Relaxed structures from a DFT study of V on Ru's site at the top of the slip by [001] on (110) in RuAl (Pm-3m)

They can include metastable forms and reference structures, such as a clean host or a free molecule. Learned potentials proposed many of the starting structures, and made any amorphous part.

A guest at one site (Al60Ru59V, net moment 1.4 μB), relaxed in r2SCAN with the slip held:
120
Lattice="0 8.4377 0 -8.9495 0 0 -1.4916 0 21.4073" pbc="T T T"
Al -7.46 -0.001 1.018
Al -4.475 0.001 1.015
Al -1.49 0 1.018
Ru -8.948 2.109 1.044
Ru -5.968 2.109 1.04
Ru -2.982 2.109 1.04
Al -7.46 4.22 1.018
Al -4.475 4.218 1.015
Al -1.49 4.219 1.018
Ru -8.95 6.328 1.033
Ru -5.964 6.328 1.035
Ru -2.984 6.328 1.035
Ru -5.966 0 3.118
Ru -2.983 0 3.118
Al -4.475 2.109 3.147
Ru -8.949 4.22 3.121
Ru -5.966 4.219 3.118
Ru -2.983 4.219 3.118
Al -7.457 6.328 3.148
Al -1.493 6.328 3.148
Ru -8.949 8.436 3.121
Al -7.459 2.109 3.158
Al -1.492 2.109 3.157
Al -4.475 6.328 3.153
Al -7.457 0.002 5.226
Al -1.491 0.002 5.226
Al -7.457 4.217 5.226
Al -4.475 4.225 5.222
Al -1.491 4.217 5.226
Al -4.475 8.432 5.222
Ru -8.95 2.109 5.263
Ru -5.956 2.109 5.257
Ru -2.995 2.109 5.258
Ru -8.95 6.328 5.253
Ru -5.971 6.328 5.257
Ru -2.978 6.328 5.258
Ru -5.962 0.004 7.332
Ru -2.986 0.003 7.331
Al -7.443 2.109 7.342
Al -1.509 2.109 7.344
Ru -5.962 4.215 7.332
Ru -2.986 4.216 7.331
Ru -8.949 0.017 7.359
Al -4.474 2.109 7.408
Ru -8.949 4.202 7.359
Al -7.458 6.328 7.376
Al -4.477 6.328 7.367
Al -1.491 6.328 7.378
Al -4.474 0.044 9.307
Al -4.474 4.175 9.307
Al -7.42 4.293 9.298
Al -1.529 4.292 9.298
Al -7.42 8.363 9.298
Al -1.529 8.365 9.298
Ru -6.097 2.109 9.608
Ru -2.856 2.109 9.612
Ru -8.949 6.328 9.606
Ru -5.914 6.328 9.615
Ru -3.036 6.328 9.612
V -8.947 2.109 9.67
Ru -7.449 0.026 11.742
Ru -1.501 0.025 11.742
Ru -7.449 4.193 11.742
Ru -1.501 4.193 11.742
Ru -4.473 4.231 11.75
Ru -4.473 8.425 11.75
Al -8.95 6.328 12.049
Al -5.956 2.109 12.054
Al -2.992 2.109 12.057
Al -5.98 6.328 12.058
Al -2.971 6.328 12.057
Al -8.952 2.109 12.165
Ru -4.476 2.109 14.033
Al -8.949 4.221 13.969
Al -5.962 4.225 13.973
Al -2.986 4.225 13.974
Ru -7.464 6.328 14.028
Ru -4.475 6.328 14.02
Ru -1.487 6.328 14.025
Al -8.949 8.435 13.969
Al -5.962 8.432 13.973
Al -2.986 8.432 13.974
Ru -7.439 2.109 14.058
Ru -1.511 2.109 14.06
Ru -7.457 -0.001 16.095
Ru -4.475 -0.001 16.096
Ru -1.491 0.001 16.094
Al -8.949 2.109 16.149
Ru -7.457 4.22 16.095
Ru -4.475 4.219 16.096
Ru -1.491 4.218 16.094
Al -8.952 6.328 16.139
Al -5.962 6.328 16.131
Al -2.986 6.328 16.131
Al -5.959 2.109 16.155
Al -2.991 2.109 16.154
Al -8.95 -0.001 18.203
Al -5.966 0 18.205
Ru -7.459 2.109 18.248
Ru -1.492 2.109 18.247
Al -8.95 4.22 18.203
Al -5.966 4.218 18.205
Al -2.982 4.22 18.203
Ru -7.457 6.328 18.237
Ru -4.476 6.328 18.237
Ru -1.493 6.328 18.237
Al -2.982 8.436 18.203
Ru -4.474 2.109 18.252
Ru -7.459 0 20.32
Ru -4.474 0 20.321
Al -8.951 2.109 20.348
Al -5.968 2.109 20.349
Al -2.98 2.109 20.35
Ru -7.459 4.219 20.32
Ru -4.474 4.219 20.321
Ru -1.492 4.22 20.321
Al -8.949 6.328 20.339
Al -5.966 6.328 20.339
Al -2.984 6.328 20.339
Ru -1.492 8.436 20.321

A guest at one site (Al60Ru59V, net moment 4.5 μB), relaxed in r2SCAN with the slip held:
120
Lattice="0 8.4377 0 -8.9495 0 0 -1.4916 0 21.4073" pbc="T T T"
Al -4.475 0 0.935
Al -7.476 0 1.005
Al -1.475 0 1.005
Ru -8.949 2.114 1.048
Ru -5.967 2.109 1.036
Ru -2.982 2.11 1.036
Al -7.465 4.219 1.022
Al -4.475 4.219 1.035
Al -1.485 4.219 1.023
Ru -8.949 6.323 1.048
Ru -5.967 6.328 1.036
Ru -2.982 6.328 1.036
Ru -5.911 0 3.041
Ru -3.04 0 3.041
Ru -8.951 0 3.134
Ru -5.996 4.219 3.122
Ru -2.952 4.219 3.123
Al -7.458 2.103 3.167
Al -4.475 2.15 3.165
Al -1.491 2.103 3.167
Ru -8.95 4.219 3.165
Al -7.458 6.335 3.167
Al -4.475 6.288 3.165
Al -1.491 6.335 3.167
Al -7.27 0 5.055
Al -1.68 0 5.052
Al -4.475 0 5.216
Al -4.475 4.219 5.209
Ru -5.968 2.125 5.275
Ru -2.981 2.125 5.274
Al -7.47 4.219 5.253
Al -1.48 4.219 5.254
Ru -5.968 6.313 5.275
Ru -2.981 6.313 5.274
Ru -8.949 1.903 5.454
Ru -8.949 6.534 5.454
V -8.952 0 7.01
Ru -6.036 0 7.329
Ru -2.909 0 7.328
Ru -8.949 4.219 7.349
Al -4.476 2.089 7.394
Ru -5.941 4.219 7.354
Ru -3.009 4.219 7.354
Al -4.476 6.349 7.394
Al -7.384 2.177 7.456
Al -1.566 2.179 7.454
Al -7.384 6.26 7.456
Al -1.566 6.259 7.454
Al -7.485 0 9.299
Al -4.474 0 9.277
Al -1.463 0 9.3
Al -7.446 4.219 9.332
Al -4.474 4.219 9.331
Al -1.502 4.219 9.331
Ru -8.952 2.088 9.598
Ru -5.956 2.097 9.631
Ru -2.993 2.096 9.627
Ru -5.956 6.341 9.631
Ru -2.993 6.341 9.627
Ru -8.952 6.35 9.598
Ru -7.46 0 11.742
Ru -4.473 0 11.733
Ru -1.49 0 11.743
Ru -7.443 4.219 11.772
Ru -4.48 4.219 11.762
Ru -1.5 4.219 11.771
Al -8.948 2.118 12.048
Al -8.948 6.32 12.048
Al -5.965 2.105 12.068
Al -2.987 2.108 12.066
Al -5.965 6.333 12.068
Al -2.987 6.329 12.066
Al -8.948 0 13.969
Al -5.967 0 13.973
Al -2.982 0 13.971
Ru -7.461 2.109 14.025
Ru -4.475 2.108 14.031
Ru -1.49 2.109 14.024
Al -8.947 4.219 13.978
Al -5.965 4.219 13.988
Al -2.985 4.219 13.985
Ru -7.461 6.329 14.025
Ru -4.475 6.33 14.031
Ru -1.49 6.329 14.024
Ru -7.46 0 16.089
Ru -4.475 0 16.089
Ru -1.491 0 16.087
Al -8.949 2.109 16.136
Al -5.969 2.109 16.139
Al -2.981 2.11 16.137
Ru -7.459 4.219 16.097
Ru -4.474 4.219 16.097
Ru -1.49 4.219 16.093
Al -8.949 6.328 16.136
Al -5.969 6.328 16.139
Al -2.981 6.328 16.137
Al -8.954 0 18.189
Al -5.967 0 18.192
Al -2.978 0 18.189
Ru -7.46 2.11 18.242
Ru -4.473 2.11 18.242
Ru -1.491 2.111 18.239
Al -8.949 4.219 18.204
Al -5.967 4.219 18.203
Al -2.983 4.219 18.202
Ru -7.46 6.328 18.242
Ru -4.473 6.328 18.242
Ru -1.491 6.326 18.239
Ru -7.468 0 20.298
Ru -4.465 0 20.298
Ru -1.492 0 20.308
Al -8.955 2.111 20.348
Al -5.966 2.11 20.341
Al -2.977 2.111 20.348
Ru -7.456 4.219 20.322
Ru -4.476 4.219 20.322
Ru -1.492 4.219 20.317
Al -8.955 6.327 20.348
Al -5.966 6.328 20.341
Al -2.977 6.327 20.348

A guest at one site (Al60Ru59V, net moment 4.6 μB), relaxed in r2SCAN with the slip held:
120
Lattice="0 8.4377 0 -8.9495 0 0 -1.4916 0 21.4073" pbc="T T T"
Al -1.485 0.001 1.024
Ru -8.932 2.109 1.013
Ru -5.957 2.109 1.027
Ru -3.009 2.109 0.997
Al -7.467 4.221 1.035
Al -4.473 4.23 1.016
Al -1.485 4.218 1.024
Ru -8.947 6.328 1.042
Ru -5.975 6.328 1.026
Ru -2.977 6.328 1.03
Al -7.467 8.435 1.035
Al -4.473 8.426 1.016
Al -1.517 2.109 3.007
Ru -5.959 0.007 3.114
Ru -2.984 0.012 3.124
Al -7.444 2.109 3.131
Ru -5.959 4.212 3.114
Ru -2.984 4.207 3.124
Al -7.456 6.328 3.148
Al -4.477 6.328 3.123
Al -1.493 6.328 3.147
Ru -8.957 0.044 3.183
Al -4.462 2.109 3.17
Ru -8.957 4.175 3.183
Al -4.472 0.047 5.221
Al -4.472 4.172 5.221
Al -7.403 4.265 5.206
Al -1.559 4.39 5.206
Al -1.559 8.266 5.206
Al -7.403 8.392 5.206
Ru -6.013 2.109 5.269
Ru -2.676 2.109 5.281
Ru -8.926 6.328 5.276
Ru -5.935 6.328 5.265
Ru -3.062 6.328 5.267
V -9.168 2.109 5.414
Ru -8.959 0.129 7.236
Ru -8.959 4.09 7.236
Ru -2.979 0.004 7.34
Ru -5.96 4.224 7.333
Ru -2.979 4.214 7.34
Ru -5.96 8.432 7.333
Al -4.468 2.109 7.373
Al -7.471 6.328 7.378
Al -4.475 6.328 7.417
Al -1.478 6.328 7.374
Al -7.354 2.109 7.476
Al -1.604 2.109 7.632
Al -7.466 4.22 9.286
Al -4.478 4.241 9.311
Al -1.476 4.225 9.31
Al -7.466 8.436 9.286
Al -4.478 8.416 9.311
Al -1.476 8.431 9.31
Ru -8.922 2.109 9.624
Ru -5.934 2.109 9.637
Ru -8.947 6.328 9.602
Ru -5.996 6.328 9.605
Ru -2.96 6.328 9.604
Ru -3.049 2.109 9.667
Ru -7.456 0.002 11.74
Ru -7.456 4.217 11.74
Ru -4.476 0.007 11.754
Ru -4.476 4.211 11.754
Ru -1.492 4.22 11.755
Ru -1.492 8.436 11.755
Al -8.948 6.328 12.048
Al -5.964 6.328 12.049
Al -8.952 2.109 12.063
Al -5.97 2.109 12.071
Al -2.978 2.109 12.087
Al -2.988 6.328 12.051
Al -5.968 -0.001 13.977
Ru -7.461 2.109 14.028
Ru -4.478 2.109 14.036
Ru -1.488 2.109 14.034
Al -8.946 4.222 13.974
Al -5.968 4.219 13.977
Al -2.983 4.221 13.98
Ru -7.457 6.328 14.017
Ru -4.477 6.328 14.022
Ru -1.492 6.328 14.017
Al -8.946 8.435 13.974
Al -2.983 8.436 13.98
Ru -4.475 -0.001 16.096
Al -8.948 2.109 16.136
Al -5.969 2.109 16.135
Al -2.982 2.109 16.136
Ru -7.459 4.22 16.094
Ru -4.475 4.219 16.096
Ru -1.49 4.221 16.093
Al -8.948 6.328 16.128
Al -5.968 6.328 16.132
Al -2.983 6.328 16.128
Ru -7.459 8.436 16.094
Ru -1.49 8.436 16.093
Al -5.968 0 18.203
Al -2.98 0.001 18.203
Ru -7.46 2.109 18.232
Ru -4.474 2.109 18.233
Ru -1.49 2.109 18.234
Al -8.95 4.22 18.204
Al -5.968 4.219 18.203
Al -2.98 4.218 18.203
Ru -7.458 6.328 18.238
Ru -4.474 6.328 18.236
Ru -1.493 6.328 18.231
Al -8.95 8.436 18.204
Ru -4.474 0 20.316
Al -8.945 2.109 20.33
Al -5.975 2.109 20.317
Al -2.979 2.109 20.332
Ru -7.461 4.221 20.321
Ru -4.474 4.219 20.316
Ru -1.49 4.221 20.32
Al -8.956 6.328 20.34
Al -5.964 6.328 20.34
Al -2.978 6.328 20.343
Ru -7.461 8.435 20.321
Ru -1.49 8.435 20.32

A guest at one site (Al60Ru59V, net moment 4.8 μB), relaxed in r2SCAN with the slip held:
120
Lattice="0 8.4377 0 -8.9495 0 0 -1.4916 0 21.4073" pbc="T T T"
Al -7.312 0 0.853
Al -1.638 0 0.857
Al -4.476 0 1.025
Ru -5.963 2.119 1.044
Ru -2.986 2.119 1.045
Al -7.477 4.219 1.036
Al -4.475 4.219 0.975
Al -1.474 4.219 1.037
Ru -5.963 6.318 1.044
Ru -2.986 6.319 1.045
Ru -8.949 1.933 1.19
Ru -8.949 6.505 1.19
V -8.945 0 2.908
Ru -6.105 0 3.113
Ru -2.849 0 3.114
Ru -8.95 4.219 3.126
Ru -5.905 4.219 3.121
Ru -3.044 4.219 3.122
Al -4.475 2.052 3.17
Al -7.385 2.208 3.198
Al -1.565 2.206 3.199
Al -7.385 6.229 3.198
Al -1.565 6.232 3.199
Al -4.475 6.386 3.17
Al -4.475 0 5.2
Ru -8.949 2.075 5.224
Al -7.449 4.219 5.232
Al -1.499 4.219 5.231
Ru -8.949 6.362 5.224
Al -7.444 0 5.281
Al -1.504 0 5.279
Ru -5.958 2.103 5.286
Ru -2.992 2.104 5.286
Al -4.475 4.219 5.261
Ru -5.958 6.334 5.286
Ru -2.992 6.334 5.286
Ru -8.949 4.219 7.333
Ru -8.949 0 7.351
Ru -5.956 0 7.352
Ru -2.993 0 7.351
Al -7.465 2.109 7.38
Al -4.476 2.115 7.403
Al -1.485 2.109 7.379
Ru -5.97 4.219 7.352
Ru -2.978 4.219 7.351
Al -7.465 6.329 7.38
Al -4.476 6.323 7.403
Al -1.485 6.329 7.379
Al -7.456 0 9.31
Al -4.475 0 9.321
Al -1.493 0 9.309
Al -7.464 4.219 9.307
Al -4.474 4.219 9.314
Al -1.486 4.219 9.306
Ru -8.95 2.112 9.612
Ru -5.971 2.111 9.622
Ru -2.979 2.11 9.62
Ru -8.95 6.326 9.612
Ru -5.971 6.327 9.622
Ru -2.979 6.328 9.62
Ru -7.458 0 11.749
Ru -1.492 0 11.748
Ru -7.455 4.219 11.748
Ru -1.49 4.219 11.745
Ru -4.475 0 11.756
Ru -4.477 4.219 11.753
Al -8.949 2.11 12.056
Al -5.966 2.109 12.062
Al -2.984 2.111 12.059
Al -8.949 6.328 12.056
Al -5.966 6.328 12.062
Al -2.984 6.327 12.059
Al -8.953 0 13.963
Al -5.968 0 13.968
Al -2.977 0 13.965
Ru -7.46 2.111 14.027
Ru -4.475 2.11 14.028
Ru -1.491 2.112 14.024
Al -8.948 4.219 13.97
Al -5.966 4.219 13.976
Al -2.983 4.219 13.971
Ru -7.46 6.327 14.027
Ru -4.475 6.327 14.028
Ru -1.491 6.326 14.024
Ru -7.465 0 16.076
Ru -4.468 0 16.074
Ru -1.491 0 16.08
Al -8.955 2.11 16.139
Al -5.966 2.11 16.136
Al -2.978 2.11 16.138
Ru -7.457 4.219 16.094
Ru -4.475 4.219 16.095
Ru -1.492 4.219 16.085
Al -8.955 6.327 16.139
Al -5.966 6.328 16.136
Al -2.978 6.328 16.138
Al -5.965 0 18.132
Al -8.964 0 18.186
Al -2.97 0 18.185
Ru -7.461 2.11 18.24
Ru -4.472 2.111 18.24
Ru -1.492 2.113 18.244
Al -8.961 4.219 18.204
Al -5.966 4.219 18.212
Al -2.971 4.219 18.205
Ru -7.461 6.328 18.24
Ru -4.472 6.327 18.24
Ru -1.492 6.325 18.244
Ru -7.41 0 20.248
Ru -4.523 0 20.25
Ru -1.493 0 20.314
Al -5.966 2.142 20.348
Ru -7.485 4.219 20.312
Ru -4.449 4.219 20.313
Al -5.966 6.296 20.348
Al -8.958 2.106 20.358
Al -2.974 2.107 20.359
Ru -1.491 4.219 20.355
Al -8.958 6.332 20.358
Al -2.974 6.331 20.359

A guest at one site (Al60Ru59V, net moment 4.7 μB), relaxed in r2SCAN with the slip held:
120
Lattice="0 8.4377 0 -8.9495 0 0 -1.4916 0 21.4073" pbc="T T T"
Al -4.475 0.052 1.007
Ru -6.081 2.109 1.048
Al -4.475 4.167 1.007
Al -7.386 4.309 0.977
Al -1.564 4.317 0.976
Ru -8.948 6.328 1.043
Ru -5.912 6.328 1.037
Ru -3.041 6.328 1.037
Al -7.386 8.348 0.977
Al -1.564 8.339 0.976
Ru -2.851 2.109 1.05
V -8.964 2.109 1.271
Ru -8.951 0.183 2.974
Ru -8.951 4.036 2.974
Ru -5.965 4.231 3.118
Ru -2.984 4.231 3.118
Al -7.476 6.328 3.14
Al -1.474 6.328 3.139
Ru -5.965 8.425 3.118
Ru -2.984 8.425 3.118
Al -4.473 2.109 3.152
Al -4.475 6.328 3.197
Al -7.303 2.109 3.316
Al -1.647 2.109 3.327
Al -7.459 0.006 5.216
Al -1.49 0.006 5.217
Al -7.459 4.213 5.216
Al -1.49 4.213 5.217
Al -4.475 4.255 5.224
Ru -8.949 6.328 5.236
Al -4.475 8.402 5.224
Ru -8.948 2.109 5.27
Ru -5.915 2.109 5.336
Ru -3.037 2.109 5.34
Ru -5.993 6.328 5.275
Ru -2.957 6.328 5.274
Ru -5.966 -0.001 7.342
Ru -2.982 0.001 7.342
Ru -8.949 4.225 7.333
Ru -5.966 4.22 7.342
Ru -2.982 4.218 7.342
Ru -8.949 8.431 7.333
Al -7.469 2.109 7.395
Al -1.48 2.109 7.396
Al -7.463 6.328 7.386
Al -4.475 6.328 7.378
Al -1.488 6.328 7.384
Al -4.477 2.109 7.466
Al -7.461 4.222 9.304
Al -4.474 4.221 9.311
Al -1.488 4.221 9.303
Al -7.461 8.435 9.304
Al -4.474 8.435 9.311
Al -1.488 8.436 9.303
Ru -8.948 2.109 9.615
Ru -5.979 2.109 9.629
Ru -2.971 2.109 9.629
Ru -8.952 6.328 9.612
Ru -5.967 6.328 9.614
Ru -2.983 6.328 9.612
Ru -7.457 0.002 11.746
Ru -1.491 0.001 11.745
Ru -7.457 4.217 11.746
Ru -1.491 4.218 11.745
Ru -4.475 0.001 11.752
Ru -4.475 4.218 11.752
Al -8.951 2.109 12.057
Al -5.966 2.109 12.064
Al -2.983 2.109 12.063
Al -8.949 6.328 12.053
Al -5.968 6.328 12.055
Al -2.984 6.328 12.053
Al -8.951 0 13.969
Al -5.967 0 13.972
Al -2.98 -0.001 13.971
Ru -7.461 2.109 14.025
Ru -4.474 2.109 14.027
Ru -1.491 2.109 14.026
Al -8.951 4.219 13.969
Al -5.967 4.219 13.972
Al -2.98 4.219 13.971
Ru -7.459 6.328 14.022
Ru -4.475 6.328 14.022
Ru -1.492 6.328 14.017
Ru -7.46 0 16.088
Ru -4.473 -0.001 16.088
Al -8.951 2.109 16.135
Al -5.967 2.109 16.125
Al -2.981 2.109 16.135
Ru -7.46 4.219 16.088
Ru -4.473 4.219 16.088
Ru -1.491 4.221 16.087
Al -8.956 6.328 16.131
Al -5.967 6.328 16.131
Al -2.977 6.328 16.131
Ru -1.491 8.436 16.087
Al -8.96 0.001 18.205
Al -2.972 0.001 18.204
Ru -7.446 2.109 18.233
Ru -4.488 2.109 18.23
Ru -1.491 2.109 18.229
Al -8.96 4.218 18.205
Al -5.966 4.228 18.187
Al -2.972 4.218 18.204
Ru -7.467 6.328 18.226
Ru -4.467 6.328 18.226
Ru -1.492 6.328 18.237
Al -5.966 8.429 18.187
Ru -7.451 0.006 20.299
Ru -4.482 0.006 20.3
Al -8.945 2.109 20.305
Al -2.988 2.109 20.296
Ru -7.451 4.213 20.299
Ru -4.482 4.213 20.3
Al -8.948 6.328 20.339
Al -5.966 6.328 20.309
Al -2.985 6.328 20.338
Ru -1.492 0.032 20.362
Al -5.964 2.109 20.375
Ru -1.492 4.187 20.362
